Relaxed structures from a DFT study of the intrinsic stacking fault on (111) in a random zinc-blende GaAs0.917Bi0.083 alloy

They can include metastable forms and reference structures, such as a clean host or a free molecule. Learned potentials proposed many of the starting structures, and made any amorphous part.

The alloy (As66Bi6Ga72), relaxed in r2SCAN:
144
Lattice="12.1394 -7.0087 0 0 14.0174 0 -2.0232 1.1681 19.8566" pbc="T T T"
Ga 10.098 6.037 0.306
Ga 8.08 -4.642 0.409
Ga 6.069 -1.188 0.434
Ga 10.117 -1.167 0.43
Ga 2.021 -1.142 0.372
Ga 4.018 2.353 0.436
Ga 2.051 5.815 0.418
Ga 6.069 5.846 0.435
Ga 4.111 9.315 0.421
Ga 7.953 2.251 0.486
Ga 0.013 2.382 0.451
Ga 0.123 9.23 0.459
As 8.081 -4.632 2.889
As 6.073 -1.178 2.913
As 10.119 -1.173 2.917
As 2.063 -1.139 2.854
As 0.033 2.386 2.934
As 4.043 2.358 2.906
As 2.036 5.829 2.905
As 6.024 5.847 2.923
As 0.011 9.251 2.904
As 4.078 9.326 2.888
As 8.037 2.267 2.956
Bi 10.102 5.859 2.956
Ga 2.019 10.506 3.556
Ga 6.077 -3.496 3.718
Ga 10.117 -3.503 3.742
Ga 4.072 0.024 3.689
Ga 0.026 6.951 3.748
Ga 4.018 7.007 3.746
Ga 8.083 -0.049 3.762
Ga 0.149 0.09 3.808
Ga 10.109 3.321 3.771
Ga 2.046 3.526 3.758
Ga 6.054 3.51 3.756
Ga 7.928 7.118 3.811
As 4.065 0.076 6.149
As 6.156 -3.521 6.178
As 10.12 -3.497 6.213
As 8.105 -0.007 6.226
As 2.031 3.499 6.228
As 6.058 3.505 6.216
As 10.066 3.474 6.235
As -0.005 6.948 6.212
As 4.068 6.961 6.225
Bi 2.016 10.502 6.201
As -0.002 0.062 6.263
As 8.051 7.051 6.252
Ga 4.228 -2.233 6.897
Ga 10.092 -5.806 7.04
Ga 8.127 -2.327 7.048
Ga 10.141 1.14 7.046
Ga 6.082 1.174 7.01
Ga 0 4.642 7.038
Ga 8.055 4.697 6.992
Ga 2.035 1.175 7.075
Ga 4.052 4.645 7.055
Ga 2.031 7.993 7.105
Ga 6.039 8.187 7.088
Ga -0.149 11.767 7.091
As 8.075 4.697 9.449
Bi 4.089 -2.334 9.536
As 8.146 -2.33 9.524
As 10.146 1.146 9.494
As 2.002 1.212 9.534
As 6.077 1.19 9.476
As 0.001 4.676 9.505
As 4.039 4.66 9.526
As 6.082 8.136 9.55
As 10.103 8.182 9.514
As 2.004 8.091 9.561
As -0.08 11.697 9.55
Ga 8.113 2.36 10.155
Ga 8.091 -4.663 10.343
Ga 4.048 2.334 10.343
Ga -0.027 2.373 10.318
Ga 6.064 5.805 10.341
Ga 10.051 5.848 10.339
Ga 0.006 9.342 10.332
Ga 10.145 -1.172 10.351
Ga 6.24 -1.073 10.434
Ga 2.009 5.785 10.381
Ga 4.04 9.169 10.416
Ga 1.893 12.923 10.365
As 8.087 -4.657 12.806
As 2.024 -1.167 12.812
As 10.142 -1.2 12.827
As 3.98 2.332 12.808
Bi 8.093 2.343 12.817
As -0.014 2.368 12.78
As 2.015 5.822 12.844
As 6.035 5.876 12.816
As 10.099 5.878 12.793
As 0.063 9.332 12.802
As 6.085 -1.18 12.881
As 4.043 9.318 12.868
Ga -0.002 0.031 13.482
Ga 10.113 -3.518 13.637
Ga 4.045 0.011 13.649
Ga 8.073 7.039 13.628
Ga 2.04 10.514 13.647
Ga 6.063 10.496 13.642
Ga 1.989 3.497 13.658
Ga 5.896 3.578 13.673
Ga 10.291 3.58 13.666
Ga 0.004 7.001 13.656
Ga 4.022 7.003 13.668
Ga 8.119 -0.151 13.75
As 6.069 -3.492 16.114
As 10.086 -3.449 16.109
As 4.091 0.005 16.124
As 2.048 3.543 16.134
As 6.019 3.504 16.109
As 10.154 3.457 16.107
As 0.011 6.999 16.125
As 4.036 6.99 16.129
As 8.033 7.046 16.083
As 2.048 10.471 16.128
Bi 0.001 14.011 16.133
As 8.106 -0.021 16.191
Ga 8.093 4.664 16.733
Ga 4.048 -2.334 16.949
Ga 6.015 8.196 16.922
Ga 9.975 -5.734 16.973
Ga 8.076 -2.332 16.993
Ga 10.128 1.135 16.954
Ga 6.091 1.171 16.952
Ga 2.17 1.257 17.017
Ga -0.002 4.667 16.957
Ga 4.051 4.694 16.996
Ga 2.037 8.149 16.952
Ga 0.018 11.512 17.055
As 10.13 -5.747 19.426
As 4.051 -2.325 19.429
As 6.05 1.131 19.446
As 10.149 1.106 19.438
As -0.002 4.672 19.44
Bi 8.091 4.663 19.39
As 2.032 8.162 19.436
As 6.008 8.243 19.397
As 8.094 -2.336 19.472
As 2.055 1.191 19.479
As 4 4.676 19.477
As 0.061 11.647 19.514

The alloy (As66Bi6Ga72), relaxed in r2SCAN:
144
Lattice="12.1394 -7.0087 0 0 14.0174 0 0 -2.3362 19.8574" pbc="T T T"
Ga 0.168 9.235 0.305
Ga 8.084 -4.646 0.423
Ga 2.028 -1.163 0.408
Ga 6.07 -1.183 0.427
Ga 10.119 -1.168 0.427
Ga 4.022 2.339 0.444
Ga 2.027 5.792 0.377
Ga 6.088 5.831 0.411
Ga 4.099 9.347 0.412
Ga 7.95 2.258 0.482
Ga 0.008 2.373 0.453
Ga 10.104 6.01 0.486
As 2.011 5.771 2.85
As 8.094 -4.663 2.906
As 6.076 -1.154 2.9
As 10.094 -1.206 2.918
As 2.05 -1.127 2.907
As 0.004 2.342 2.931
As 4.04 2.335 2.921
As 6.09 5.831 2.883
As 10.095 5.916 2.939
As 4.105 9.369 2.88
As 8.007 2.328 2.952
Bi 0.008 9.332 2.954
Ga 4.025 6.994 3.548
Ga 6.101 -3.477 3.708
Ga 10.108 -3.525 3.741
Ga 4.066 0.016 3.738
Ga 2.037 3.478 3.74
Ga 8.08 7.041 3.733
Ga 0.012 0.011 3.755
Ga 8.087 -0.008 3.755
Ga 6.019 3.515 3.763
Ga 9.95 3.605 3.763
Ga 0.003 6.825 3.815
Ga 2.178 10.599 3.804
As 10.127 -3.5 6.214
As 6.088 -3.426 6.162
As 0.01 0.012 6.22
As 4.053 -0.006 6.214
As 8.087 -0.009 6.215
As 2.017 3.458 6.208
As 6.084 3.463 6.235
As 10.079 3.542 6.218
Bi 4.028 6.989 6.195
As 8.168 7.001 6.188
As 12.09 -0.038 6.266
As 2.021 10.576 6.26
Ga 6.234 8.28 6.903
Ga 10.148 -5.821 7.037
Ga 8.106 -2.332 7.021
Ga 2.028 1.148 7.032
Ga 6.076 1.139 7.043
Ga 10.076 1.196 6.99
Ga 12.112 4.706 7.031
Ga 4.055 -2.325 7.075
Ga 4.049 4.492 7.121
Ga 0.022 4.638 7.061
Ga 8.069 4.68 7.074
Ga 1.877 8.266 7.098
As 10.093 1.199 9.448
As 10.167 -5.828 9.517
As 4.022 -2.286 9.534
As 8.099 -2.312 9.483
As 2.025 1.182 9.5
As 6.061 1.158 9.519
As 0.026 4.649 9.507
As 8.108 4.634 9.539
As 12.122 4.681 9.506
Bi 6.1 8.184 9.541
As 4.024 4.591 9.572
As 1.942 8.198 9.556
Ga 10.134 -1.14 10.156
Ga 6.07 -1.167 10.342
Ga 1.991 -1.124 10.306
Ga 8.084 2.305 10.34
Ga 12.071 2.346 10.336
Ga 2.024 5.841 10.34
Ga 10.113 5.855 10.335
Ga 8.258 -4.58 10.433
Ga 0.028 2.329 10.359
Ga 4.036 2.282 10.383
Ga 6.067 5.666 10.411
Ga 3.91 9.427 10.376
As 6.008 -1.176 12.807
Bi 10.119 -1.168 12.815
As 2.009 -1.136 12.768
As 0.029 2.291 12.837
As 4.048 2.311 12.847
As 8.06 2.369 12.818
As 12.123 2.37 12.79
As 2.085 5.825 12.809
As 10.112 5.854 12.8
As 4.045 9.345 12.822
As 8.105 -4.697 12.88
As 6.074 5.805 12.862
Ga 2.016 10.551 13.476
Ga 12.137 -7.037 13.648
Ga 10.099 3.536 13.62
Ga 4.072 7.002 13.638
Ga 8.089 6.982 13.649
Ga 10.139 -3.665 13.74
Ga 6.07 -3.496 13.652
Ga 4.014 -0.015 13.653
Ga 7.925 0.07 13.673
Ga 2.035 3.49 13.655
Ga 6.051 3.498 13.681
Ga 0.17 7.084 13.672
As 12.105 -6.973 16.126
As 6.115 -3.5 16.128
As 4.07 0.031 16.127
As 8.044 0.002 16.109
As 2.041 3.486 16.121
As 6.067 3.491 16.148
As 10.059 3.548 16.076
As 0.03 6.969 16.112
As 4.087 6.96 16.114
As 8.096 7.01 16.125
Bi 2.012 10.532 16.125
As 10.121 -3.532 16.177
Ga 10.106 1.182 16.741
Ga 0.008 4.629 16.918
Ga 10.1 -5.838 16.994
Ga 4.191 -2.252 17.021
Ga 8.116 -2.33 16.954
Ga 2.02 1.148 16.951
Ga 6.069 1.184 16.985
Ga 4.06 4.646 16.967
Ga 8.058 4.683 16.953
Ga 11.983 4.762 17.025
Ga 2.061 8.024 16.996
Ga 6.08 8.177 16.951
As 8.076 -2.368 19.449
As 2.023 1.142 19.43
Bi 10.11 1.179 19.402
As 0.027 4.594 19.388
As 8.072 4.722 19.439
As 2.112 8.167 19.441
As 6.084 8.187 19.431
As 12.135 -9.282 19.493
As 10.117 -5.841 19.471
As 4.072 -2.322 19.485
As 6.018 1.16 19.46
As 4.053 4.663 19.456

The alloy (As66Bi6Ga72), relaxed in r2SCAN:
144
Lattice="12.1394 -7.0087 0 0 14.0174 0 2.0232 1.1681 19.8579" pbc="T T T"
Ga 2.018 12.853 0.216
Ga 12.149 -4.634 0.429
Ga 6.061 -1.169 0.405
Ga 10.12 -1.162 0.42
Ga 2.047 5.809 0.426
Ga 6.073 5.841 0.431
Ga 4.071 9.308 0.401
Ga 8.092 9.362 0.402
Ga 4.021 2.339 0.451
Ga 7.951 2.263 0.461
Ga 10.095 6.019 0.502
Ga 0.15 9.242 0.505
As 12.132 -4.617 2.902
As 10.121 -1.159 2.904
As 6.116 -1.144 2.875
As 8.072 2.341 2.921
As 4.071 2.377 2.934
As 2.034 5.828 2.913
As 6.08 5.833 2.913
As 4.048 9.269 2.866
As 8.11 9.341 2.875
Bi 2.008 12.847 2.895
As 12.142 2.272 2.966
As 10.059 5.882 2.963
Ga 6.054 10.504 3.557
Ga 10.116 -3.482 3.706
Ga 8.118 0.018 3.713
Ga 10.112 3.508 3.715
Ga 4.069 6.967 3.731
Ga 12.144 -0.048 3.758
Ga 4.182 0.077 3.793
Ga 2.029 3.507 3.755
Ga 6.082 3.524 3.762
Ga 8.048 7.031 3.765
Ga 11.995 7.124 3.805
Ga 2.043 10.345 3.809
As 10.201 -3.518 6.169
As 12.154 -0.007 6.224
As 8.111 0.07 6.165
As 2.029 3.514 6.221
As 6.073 3.501 6.23
As 10.11 3.502 6.188
As 4.041 6.957 6.201
As 8.108 6.97 6.236
As 12.112 7.051 6.246
Bi 6.056 10.499 6.202
As 4.038 0.058 6.255
As 1.984 10.489 6.26
Ga 8.27 -2.242 6.903
Ga 12.171 -2.326 7.047
Ga 2.003 1.204 7.046
Ga 10.13 1.176 7.006
Ga 8.103 4.643 7.041
Ga 4.045 4.652 7.038
Ga 12.1 4.697 6.985
Ga 2.049 8.147 7.048
Ga 6.076 1.174 7.071
Ga 6.07 7.997 7.117
Ga 10.092 8.188 7.077
Ga 3.904 11.772 7.107
As 12.114 4.697 9.444
Bi 8.126 -2.334 9.543
As 12.188 -2.331 9.524
As 2.007 1.174 9.517
As 6.044 1.213 9.533
As 10.12 1.189 9.473
As 4.044 4.68 9.505
As 8.082 4.659 9.517
As 10.129 8.136 9.541
As 2.049 8.153 9.497
As 6.044 8.094 9.568
As 3.965 11.699 9.562
Ga 12.153 2.36 10.148
Ga 12.135 -4.663 10.345
Ga 8.095 2.335 10.342
Ga 4.017 2.375 10.316
Ga 10.106 5.805 10.334
Ga 4.046 9.342 10.34
Ga 1.953 12.856 10.338
Ga 5.935 -1.089 10.376
Ga 10.284 -1.076 10.434
Ga 2.049 5.836 10.354
Ga 6.056 5.787 10.379
Ga 8.088 9.167 10.413
As 12.137 -4.658 12.809
As 6.073 -1.163 12.821
As 8.037 2.334 12.811
Bi 12.139 2.339 12.807
As 4.038 2.368 12.776
As 2.054 5.804 12.83
As 6.07 5.827 12.843
As 10.083 5.875 12.81
As 4.11 9.333 12.809
As 2.009 12.887 12.791
As 10.14 -1.185 12.883
As 8.098 9.315 12.864
Ga 4.042 0.035 13.492
Ga 8.1 0.008 13.646
Ga 2.026 3.486 13.642
Ga 6.04 3.501 13.646
Ga 12.119 7.034 13.618
Ga 6.096 10.511 13.64
Ga 10.112 -3.526 13.653
Ga 12.173 -0.151 13.75
Ga 9.954 3.582 13.682
Ga 4.054 6.999 13.658
Ga 8.076 7.005 13.674
Ga 2.188 10.587 13.659
As 10.113 -3.503 16.13
Bi 4.033 0.001 16.144
As 8.146 -0.001 16.118
As 10.074 3.513 16.124
As 1.992 3.553 16.115
As 6.093 3.551 16.117
As 4.054 6.996 16.129
As 8.09 6.993 16.139
As 12.072 7.04 16.071
As 2.042 10.461 16.098
As 6.104 10.461 16.116
As 12.156 -0.019 16.19
Ga 12.146 4.681 16.769
Ga 10.142 1.175 16.947
Ga 8.093 -2.338 16.963
Ga 12.121 -2.33 16.986
Ga 1.845 1.269 16.987
Ga 6.226 1.265 16.981
Ga 4.045 4.661 16.961
Ga 8.092 4.693 16.991
Ga 2.037 8.149 16.964
Ga 6.083 8.142 16.952
Ga 10.077 8.183 16.951
Ga 4.06 11.491 17.003
As 8.09 -2.334 19.449
As 10.1 1.138 19.434
As 1.987 1.241 19.442
As 6.103 1.2 19.433
As 4.05 4.665 19.447
Bi 12.158 4.681 19.442
As 6.076 8.152 19.435
As 10.085 8.216 19.437
As 4.096 11.626 19.447
As 12.14 -2.331 19.459
As 8.036 4.674 19.468
As 2.061 8.13 19.454

The alloy (As66Bi6Ga72), relaxed in r2SCAN:
144
Lattice="12.1394 -7.0087 0 0 14.0174 0 0 -2.3362 19.8564" pbc="T T T"
Ga 0.164 11.779 0.237
Ga 8.093 -2.354 0.39
Ga 4.094 -2.331 0.403
Ga 2.043 1.202 0.4
Ga 0.009 4.647 0.415
Ga 4.017 4.66 0.363
Ga 2.01 8.171 0.415
Ga 6.065 8.205 0.381
Ga 10.103 -5.833 0.45
Ga 10.118 0.993 0.469
Ga 6.089 1.175 0.458
Ga 7.936 4.76 0.46
As 4.04 4.635 2.83
As 10.098 -5.79 2.919
As 4.09 -2.336 2.89
As 8.099 -2.335 2.872
As 10.085 1.091 2.938
As 2.048 1.211 2.893
As 6.074 1.167 2.931
As 0.004 4.673 2.906
As 8.003 4.68 2.926
As 2.023 8.143 2.875
As 6.092 8.186 2.856
Bi 0.021 11.698 2.897
Ga 4.059 6.968 3.533
Ga 6.1 -3.495 3.685
Ga 10.105 -3.47 3.732
Ga 4.045 -0.002 3.736
Ga 9.961 3.423 3.735
Ga 2.039 3.526 3.717
Ga 8.106 7.012 3.728
Ga 8.065 -0.039 3.754
Ga 0.007 0.182 3.803
Ga 6.018 3.497 3.752
Ga 0.006 7 3.758
Ga 2.175 10.42 3.795
As 10.127 -3.485 6.216
As 6.094 -3.436 6.155
As 4.038 -0.015 6.223
As 8.08 -0.012 6.227
As 12.094 0.008 6.237
As 6.079 3.447 6.235
As 2.022 3.465 6.199
As 10.08 3.509 6.207
Bi 4.038 6.988 6.195
As 8.188 6.997 6.193
As 0.006 0.044 6.263
As 2.016 10.534 6.26
Ga 6.246 8.272 6.909
Ga 8.102 -2.332 7.03
Ga 10.073 1.188 7.017
Ga 0.029 4.667 7.025
Ga 12.11 4.699 7.008
Ga 10.145 -5.801 7.067
Ga 4.051 -2.345 7.059
Ga 6.066 1.126 7.054
Ga 2.031 1.162 7.056
Ga 4.052 4.493 7.124
Ga 8.073 4.666 7.057
Ga 1.883 8.251 7.131
As 10.161 -5.822 9.539
As 4.017 -2.294 9.521
As 8.096 -2.317 9.493
As 2.029 1.186 9.518
As 6.056 1.154 9.529
As 10.093 1.189 9.468
As 8.113 4.624 9.526
As 0.029 4.662 9.48
As 12.122 4.677 9.492
Bi 6.106 8.18 9.547
As 4.025 4.587 9.576
As 1.944 8.189 9.579
Ga 10.135 -1.149 10.162
Ga 6.062 -1.173 10.342
Ga 1.991 -1.129 10.303
Ga 0.028 2.346 10.35
Ga 8.082 2.301 10.344
Ga 12.071 2.347 10.344
Ga 2.025 5.835 10.347
Ga 10.114 5.85 10.332
Ga 4.037 2.284 10.401
Ga 6.074 5.659 10.404
Ga 3.914 9.425 10.377
Ga 8.255 -4.578 10.456
As 6 -1.174 12.807
Bi 10.12 -1.165 12.82
As 2.01 -1.134 12.766
As 0.028 2.312 12.828
As 8.057 2.374 12.82
As 12.125 2.378 12.799
As 2.085 5.829 12.813
As 10.112 5.855 12.798
As 4.048 9.352 12.822
As 8.108 -4.688 12.902
As 4.044 2.321 12.864
As 6.079 5.807 12.857
Ga 2.021 10.554 13.49
Ga 12.137 -7.021 13.625
Ga 10.097 3.535 13.627
Ga 4.078 7.005 13.629
Ga 6.068 -3.492 13.66
Ga 4.01 -0.01 13.66
Ga 7.919 0.071 13.664
Ga 2.028 3.5 13.669
Ga 6.051 3.504 13.687
Ga 8.091 6.983 13.653
Ga 0.17 7.086 13.676
Ga 10.145 -3.655 13.759
As 12.106 -6.955 16.097
As 6.114 -3.501 16.135
As 4.066 0.032 16.137
As 8.039 -0.007 16.099
As 2.029 3.498 16.138
As 10.06 3.537 16.084
As 0.033 6.963 16.118
As 4.094 6.955 16.103
As 8.096 7.001 16.132
Bi 2.019 10.522 16.142
As 10.128 -3.532 16.199
As 6.064 3.491 16.152
Ga 10.103 1.161 16.739
Ga 2.013 1.161 16.943
Ga 6.078 8.175 16.945
Ga 10.099 -5.845 16.989
Ga 4.194 -2.25 17.029
Ga 8.117 -2.334 16.952
Ga 6.075 1.185 16.978
Ga 0.003 4.642 16.962
Ga 4.056 4.648 16.963
Ga 8.058 4.672 16.957
Ga 11.987 4.786 16.978
Ga 2.071 8.006 16.992
As 8.072 -2.369 19.432
As -0.001 -2.236 19.42
As 2.011 1.17 19.409
As 6.025 1.161 19.439
Bi 10.093 1.155 19.389
As 0.022 4.626 19.437
As 4.041 4.676 19.435
As 8.074 4.713 19.432
As 2.119 8.146 19.422
As 6.082 8.183 19.412
As 10.12 -5.854 19.453
As 4.081 -2.315 19.483

The alloy (As66Bi6Ga72), relaxed in r2SCAN:
144
Lattice="12.1394 -7.0087 0 0 14.0174 0 2.0232 1.1681 19.8558" pbc="T T T"
Ga 0.162 11.776 0.244
Ga 12.153 -2.361 0.402
Ga 8.103 -2.35 0.37
Ga 2.041 1.208 0.398
Ga 4.017 4.678 0.407
Ga 6.051 8.173 0.367
Ga 4.078 11.696 0.372
Ga 10.126 0.994 0.457
Ga 6.083 1.178 0.451
Ga 7.938 4.76 0.471
Ga 2.033 8.158 0.456
Ga 10.094 8.177 0.451
As 8.114 -2.33 2.843
As 6.073 8.14 2.839
As 4.076 11.694 2.846
As 12.152 -2.331 2.885
As 10.098 1.093 2.921
As 2.045 1.223 2.891
As 6.063 1.174 2.922
As 4.038 4.668 2.891
As 8.007 4.683 2.939
Bi 12.16 4.688 2.903
As 2.056 8.129 2.935
As 10.078 8.213 2.922
Ga 6.09 10.494 3.527
Ga 10.126 -3.477 3.697
Ga 4.037 -0.001 3.729
Ga 8.067 -0.023 3.71
Ga 9.962 3.416 3.744
Ga 2.032 3.534 3.733
Ga 4.079 6.976 3.723
Ga 12.149 -0.014 3.757
Ga 6.021 3.5 3.758
Ga 8.078 7.013 3.762
Ga 12.141 7.198 3.789
Ga 2.186 10.433 3.796
As 10.208 -3.507 6.171
As 3.998 0.039 6.221
As 12.156 0.01 6.233
As 8.099 0.062 6.172
As 2.028 3.518 6.218
As 6.056 3.49 6.236
As 10.087 3.486 6.218
As 4.056 6.956 6.205
As 8.119 6.959 6.243
As 12.131 7.067 6.244
Bi 6.056 10.495 6.19
As 2.008 10.504 6.258
Ga 8.266 -2.248 6.913
Ga 12.177 -2.315 7.05
Ga 6.047 1.154 7.046
Ga 10.118 1.167 7.03
Ga 4.04 4.652 7.047
Ga 12.104 4.7 6.967
Ga 2.065 8.157 7.041
Ga 2.003 1.212 7.067
Ga 8.088 4.634 7.061
Ga 6.082 7.998 7.121
Ga 10.102 8.195 7.068
Ga 3.913 11.774 7.128
As 12.116 4.699 9.434
As 12.19 -2.325 9.527
As 2.013 1.179 9.532
As 6.031 1.206 9.514
As 10.119 1.185 9.491
As 4.043 4.684 9.513
As 8.077 4.659 9.531
As 10.136 8.136 9.534
As 2.053 8.161 9.492
Bi 8.129 -2.335 9.551
As 6.05 8.094 9.573
As 3.973 11.703 9.576
Ga 12.156 2.363 10.15
Ga 12.136 -4.66 10.346
Ga 8.08 2.327 10.333
Ga 4.021 2.378 10.324
Ga 10.108 5.806 10.334
Ga 4.05 9.343 10.341
Ga 1.953 12.856 10.341
Ga 5.94 -1.086 10.384
Ga 10.284 -1.079 10.448
Ga 2.048 5.844 10.354
Ga 6.053 5.788 10.392
Ga 8.095 9.163 10.413
As 12.133 -4.659 12.809
As 6.07 -1.165 12.827
As 8.019 2.324 12.801
Bi 12.137 2.338 12.813
As 4.036 2.367 12.782
As 2.047 5.809 12.83
As 10.081 5.875 12.812
As 4.106 9.332 12.809
As 2.005 12.883 12.797
As 10.132 -1.188 12.898
As 6.063 5.822 12.856
As 8.099 9.308 12.863
Ga 4.04 0.033 13.496
Ga 2.023 3.489 13.634
Ga 12.12 7.036 13.625
Ga 6.097 10.507 13.632
Ga 10.111 -3.531 13.657
Ga 8.092 0.008 13.66
Ga 6.036 3.495 13.662
Ga 9.937 3.574 13.661
Ga 4.049 7.001 13.661
Ga 8.073 7.003 13.681
Ga 2.189 10.585 13.672
Ga 12.167 -0.151 13.759
As 10.12 -3.507 16.133
Bi 4.044 0.005 16.149
As 8.141 0.004 16.135
As 6.096 3.545 16.136
As 10.06 3.506 16.098
As 1.999 3.562 16.104
As 4.052 7.004 16.13
As 8.089 6.998 16.148
As 12.087 7.046 16.081
As 2.054 10.47 16.114
As 6.117 10.462 16.106
As 12.156 -0.02 16.201
Ga 12.125 4.67 16.736
Ga 10.142 1.178 16.947
Ga 4.047 4.671 16.949
Ga 8.102 -2.339 16.953
Ga 12.127 -2.339 16.984
Ga 1.873 1.284 16.983
Ga 6.22 1.261 17.017
Ga 8.097 4.698 16.99
Ga 2.033 8.152 16.966
Ga 6.076 8.151 16.951
Ga 10.083 8.178 16.95
Ga 4.089 11.502 16.998
As 12.148 -2.356 19.445
As 8.103 -2.34 19.42
As 10.095 1.142 19.424
As 2.02 1.266 19.425
As 4.048 4.681 19.418
Bi 12.113 4.661 19.385
As 2.06 8.136 19.444
As 6.057 8.171 19.423
As 10.096 8.211 19.425
As 4.133 11.633 19.429
As 6.1 1.197 19.466
As 8.041 4.674 19.456

The alloy (As66Bi6Ga72), relaxed in r2SCAN:
144
Lattice="12.1394 -7.0087 0 0 14.0174 0 -2.0232 1.1681 19.8548" pbc="T T T"
Ga 0.151 11.785 0.203
Ga 8.096 -2.356 0.389
Ga 4.118 -2.324 0.381
Ga 2.038 1.207 0.392
Ga 0.009 4.64 0.412
Ga 4.019 4.679 0.407
Ga 2.034 8.13 0.409
Ga 6.049 8.193 0.402
Ga 10.123 0.991 0.472
Ga 6.097 1.18 0.45
Ga 7.942 4.763 0.477
Ga 10.098 8.181 0.46
As 10.085 -5.796 2.933
As 4.14 -2.327 2.855
As 8.107 -2.336 2.871
As 10.095 1.09 2.943
As 2.034 1.22 2.883
As 6.089 1.175 2.918
As 0.002 4.664 2.899
As 4.037 4.666 2.891
As 8.01 4.689 2.945
As 2.057 8.078 2.866
As 6.064 8.168 2.888
Bi 0.002 11.708 2.854
Ga 2.189 10.402 3.581
Ga 6.129 -3.52 3.696
Ga 10.107 -3.472 3.735
Ga 4.045 0.019 3.687
Ga 2.031 3.529 3.734
Ga 0.015 6.986 3.746
Ga 4.07 6.971 3.736
Ga 8.074 -0.041 3.754
Ga 0 0.176 3.804
Ga 9.967 3.422 3.751
Ga 6.022 3.501 3.753
Ga 8.08 7.026 3.756
As 6.164 -3.52 6.171
As 10.116 -3.484 6.221
As 8.091 0 6.23
As 4.053 0.071 6.157
As 2.02 3.503 6.22
As 6.049 3.499 6.227
As 10.03 3.496 6.229
As 0.001 6.964 6.219
As 4.076 6.952 6.226
As 8.083 7.034 6.225
Bi 2.03 10.484 6.227
As -0.044 0.086 6.267
Ga 4.234 -2.237 6.916
Ga 6.067 1.173 7.025
Ga 10.133 1.153 7.031
Ga -0.005 4.652 7.042
Ga 8.038 4.701 7.021
Ga 10.075 -5.789 7.072
Ga 8.123 -2.318 7.056
Ga 2.017 1.178 7.061
Ga 4.044 4.639 7.061
Ga 2.043 7.985 7.131
Ga 6.059 8.178 7.055
Ga -0.162 11.774 7.061
As 10.093 -5.828 9.536
As 8.14 -2.325 9.532
As 1.99 1.214 9.523
As 6.07 1.189 9.489
As 10.14 1.156 9.483
As -0.002 4.683 9.51
As 4.03 4.66 9.533
As 8.064 4.701 9.47
As 6.091 8.132 9.526
As -0.085 11.7 9.531
Bi 4.091 -2.329 9.553
As 2.003 8.085 9.58
Ga 8.108 2.36 10.161
Ga 10.142 -1.163 10.347
Ga 4.037 2.331 10.342
Ga -0.031 2.378 10.32
Ga 6.055 5.81 10.347
Ga 10.051 5.847 10.344
Ga 0.001 9.347 10.328
Ga 8.082 -4.659 10.352
Ga 2.007 5.782 10.399
Ga 4.051 9.164 10.404
Ga 1.884 12.926 10.36
Ga 6.24 -1.072 10.454
As 8.089 -4.66 12.812
As 2.024 -1.167 12.81
As 10.146 -1.196 12.823
As 3.977 2.325 12.807
Bi 8.097 2.337 12.822
As -0.009 2.367 12.78
As 6.036 5.874 12.82
As 10.106 5.875 12.8
As 0.064 9.334 12.799
As 6.09 -1.188 12.9
As 2.022 5.82 12.862
As 4.058 9.309 12.856
Ga 0 0.034 13.495
Ga 10.118 -3.515 13.629
Ga 8.075 7.035 13.629
Ga 2.053 10.508 13.624
Ga 4.044 0.006 13.655
Ga 1.991 3.494 13.666
Ga 5.893 3.572 13.665
Ga 10.29 3.578 13.675
Ga 0.005 7.005 13.659
Ga 4.03 7.005 13.682
Ga 6.067 10.485 13.657
Ga 8.124 -0.153 13.758
As 10.086 -3.438 16.099
Bi -0.006 0.007 16.148
As 4.087 0.002 16.133
As 2.044 3.544 16.141
As 6.006 3.501 16.1
As 10.149 3.463 16.119
As 0.004 7.009 16.13
As 4.044 6.997 16.146
As 8.033 7.045 16.086
As 2.067 10.464 16.1
As 6.073 10.507 16.131
As 8.103 -0.024 16.198
Ga 8.073 4.664 16.731
Ga 4.057 -2.343 16.942
Ga 6.092 1.171 16.948
Ga -0.004 4.675 16.948
Ga 2.037 8.152 16.945
Ga 9.962 -5.717 16.968
Ga 8.075 -2.338 16.989
Ga 10.117 1.141 16.96
Ga 2.169 1.26 17.024
Ga 4.047 4.698 16.992
Ga 6.032 8.18 16.964
Ga 0.046 11.507 17.01
As 10.11 -5.732 19.406
As 4.07 -2.345 19.407
As 6.054 1.133 19.428
As 10.14 1.116 19.434
As 0.001 4.684 19.418
Bi 8.061 4.652 19.377
As 2.031 8.169 19.414
As 6.045 8.219 19.445
As 0.1 11.638 19.444
As 8.097 -2.355 19.453
As 2.061 1.198 19.474
As 3.998 4.676 19.458
